Relaxed crystal structures

KO3 (Imm2), relaxed in r2SCAN:
{"group": "Imm2", "cell": {"a": 4.189, "b": 5.668, "c": 6.248}, "sites": [["K", "2a", 0, 0, 0], ["O", "2a", 0, 0, 0.5278], ["O", "4d", 0, 0.1985, 0.4103]]}

Ca(O2)2 (I4/mmm), relaxed in r2SCAN:
{"group": "I4/mmm", "cell": {"a": 4.044, "c": 7.884}, "sites": [["Ca", "2a", 0, 0, 0], ["O", "8g", 0, 0.5, 0.1668]]}

LiO3 (Imm2), relaxed in r2SCAN:
{"group": "Imm2", "cell": {"a": 2.897, "b": 4.953, "c": 5.413}, "sites": [["Li", "2a", 0, 0, 0], ["O", "2a", 0, 0, 0.4975], ["O", "4d", 0, 0.223, 0.3577]]}

LiO3 (Cmc21), relaxed in r2SCAN:
{"group": "Cmc2_1", "cell": {"a": 3.105, "b": 9.88, "c": 5.697}, "sites": [["Li", "4a", 0, 0.1383, 0], ["O", "4a", 0, 0.038, 0.3156], ["O", "4a", 0, 0.1378, 0.4705], ["O", "4a", 0, 0.2608, 0.3627]]}

Li2O3(O2) (Cm), relaxed in r2SCAN:
{"group": "Cm", "cell": {"a": 7.333, "b": 2.989, "c": 8.815, "beta": 134.83}, "sites": [["Li", "2a", 0, 0, 0], ["Li", "2a", -0.086, 0, 0.4833], ["O", "2a", 0.0064, 0.5, 0.2674], ["O", "2a", 0.8529, 0.5, 0.052], ["O", "2a", 0.8571, 0.5, 0.3087], ["O", "2a", -0.0818, 0.5, 0.6513], ["O", "2a", 0.8359, 0.5, 0.7397]]}

LiO3 (Cmcm), relaxed in r2SCAN:
{"group": "Cmcm", "cell": {"a": 2.955, "b": 5.928, "c": 8.842}, "sites": [["Li", "4a", 0, 0, 0], ["O", "8f", 0, 0.3234, 0.1211], ["O", "4c", 0, 0.443, 0.25]]}

LiO2 (Pnnm), relaxed in r2SCANh:
{"group": "Pnnm", "cell": {"a": 4.029, "b": 4.812, "c": 2.798}, "sites": [["Li", "2a", 0, 0, 0], ["O", "4g", 0.1222, 0.4095, 0]]}

LiO3 (Cm), relaxed in r2SCAN:
{"group": "Cm", "cell": {"a": 6.135, "b": 4.976, "c": 5.541, "beta": 117.47}, "sites": [["Li", "2a", 0, 0, 0], ["Li", "2a", 0.0262, 0, 0.508], ["O", "2a", 0.4951, 0, 0.2726], ["O", "2a", 0.5185, 0, 0.7216], ["O", "4b", 0.3556, 0.2213, 0.1963], ["O", "4b", 0.379, 0.2215, 0.6667]]}
